Relaxed structures from a DFT study of TiCl4 adsorbed on bare IrO2(110)

They can include metastable forms and reference structures, such as a clean host or a free molecule. Learned potentials proposed many of the starting structures, and made any amorphous part.

A slab (36 Ir and 72 O atoms), relaxed in rev-vdW-DF2 with the first 36 atoms held:
108
Lattice="11.4679 0 0 -4.4021 10.5894 0 0 0 30.192" pbc="T T F"
O 0 0 5.032
O 8.823 1.765 5.032
O 6.178 3.529 5.032
O 3.533 5.295 5.032
O 0.888 7.06 5.032
O -1.757 8.824 5.032
O 2.413 0.752 6.25
Ir 4.411 0.883 6.25
Ir 10.146 0.883 6.25
O 6.41 1.012 6.25
O -0.232 2.517 6.25
Ir 1.766 2.648 6.25
Ir 7.501 2.648 6.25
O 3.765 2.778 6.25
O 8.592 4.282 6.25
Ir -0.879 4.412 6.25
Ir 4.855 4.412 6.25
O 1.12 4.542 6.25
O 5.946 6.046 6.25
Ir 2.21 6.177 6.25
Ir 7.944 6.177 6.25
O -1.526 6.307 6.25
O 3.301 7.812 6.25
Ir -0.435 7.941 6.25
Ir 5.3 7.941 6.25
O 7.297 8.072 6.25
O 0.656 9.577 6.25
Ir -3.08 9.707 6.25
Ir 2.655 9.707 6.25
O 4.653 9.837 6.25
O 0 0 7.467
O 8.823 1.765 7.467
O 6.178 3.529 7.467
O 3.533 5.295 7.467
O 0.888 7.06 7.467
O -1.757 8.824 7.467
O 4.573 1.125 8.19
O 1.929 2.891 8.19
O -0.716 4.654 8.19
O 8.107 6.422 8.19
O 5.46 8.184 8.19
O 2.817 9.951 8.19
O 2.053 0.213 9.324
O -0.592 1.977 9.324
O 8.231 3.743 9.324
O 5.586 5.507 9.324
O 2.941 7.273 9.324
O 0.296 9.037 9.324
Ir 0.057 0.085 9.432
Ir 5.79 0.084 9.407
Ir 3.145 1.849 9.407
Ir 8.88 1.85 9.432
Ir 0.5 3.614 9.407
Ir 6.235 3.615 9.432
Ir -2.145 5.379 9.407
Ir 3.59 5.38 9.432
Ir 0.945 7.145 9.432
Ir 6.678 7.144 9.407
Ir -1.7 8.91 9.432
Ir 4.033 8.909 9.407
O 6.882 1.72 9.529
O 4.237 3.485 9.529
O 1.592 5.25 9.529
O -1.054 7.015 9.529
O 7.77 8.78 9.529
O 5.125 10.545 9.528
O 4.366 0.814 10.631
O 1.72 2.578 10.631
O -0.924 4.343 10.63
O 7.896 6.105 10.631
O 5.253 7.873 10.63
O 2.608 9.638 10.631
O 0.122 0.183 11.398
O 8.945 1.948 11.398
O 6.3 3.713 11.398
O 3.655 5.478 11.398
O 1.01 7.243 11.398
O -1.635 9.008 11.398
Ir 4.547 1.085 12.555
Ir 10.28 1.084 12.639
O 6.537 1.204 12.633
Ir 7.635 2.849 12.64
Ir 1.902 2.85 12.555
O 3.892 2.968 12.633
Ir -0.744 4.615 12.554
Ir 4.99 4.614 12.64
O 1.247 4.734 12.633
Ir 2.345 6.379 12.639
Ir 8.079 6.38 12.555
O -1.398 6.498 12.633
Ir -0.3 8.143 12.639
Ir 5.435 8.145 12.555
O 7.425 8.263 12.633
Ir -2.945 9.909 12.639
Ir 2.789 9.91 12.555
O 4.78 10.028 12.633
O 2.55 0.958 12.705
O -0.095 2.722 12.704
O 8.729 4.488 12.704
O 6.083 6.253 12.704
O 3.438 8.018 12.704
O 0.793 9.782 12.704
O 0.12 0.181 13.806
O 8.943 1.946 13.806
O 6.299 3.711 13.806
O 3.653 5.475 13.806
O 1.008 7.24 13.806
O -1.637 9.004 13.806
